Relaxed surfaces of AlGaS3 (R-3m)

Miller indices refer to the conventional cell with roughly a = 3.6 Å, c = 54.4 Å. A slab's termination, or an adsorbate's site, needn't be the most stable one. Unless it was free, the lattice is the bulk crystal's, which may come from another functional.

A (0001) slab (2 Al, 2 Ga and 6 S atoms), relaxed in r2SCAN+rVV10:
10
Lattice="3.5665 0 0 -1.7833 3.0887 0 0 0 28.8276" pbc="T T F"
S 0 0 6.977
Al 0 2.059 8.076
S 1.783 1.03 9.577
Ga 1.783 1.03 11.768
S 0 2.059 12.819
S 1.783 1.03 16.009
Ga 0 2.059 17.059
S 0 2.059 19.25
Al 1.783 1.03 20.752
S 0 0 21.85

A (0001) slab (4 Al, 4 Ga and 12 S atoms), relaxed in r2SCAN+rVV10 with the first 10 atoms held:
20
Lattice="3.5665 0 0 -1.7833 3.0887 0 0 0 46.9418" pbc="T T F"
S 1.783 1.03 16.029
Ga 0 2.059 17.076
S 0 2.059 19.266
Al 1.783 1.03 20.763
S 0 0 21.858
S 0 2.059 25.084
Al 1.783 1.03 26.179
S 0 0 27.676
Ga 0 0 29.865
S 1.783 1.03 30.913
S 0 0 6.977
Al 0 2.059 8.076
S 1.783 1.03 9.577
Ga 1.783 1.03 11.768
S 0 2.059 12.819
S 0 0 34.123
Ga 1.783 1.03 35.173
S 1.783 1.03 37.364
Al 0 0 38.866
S 0 2.059 39.964
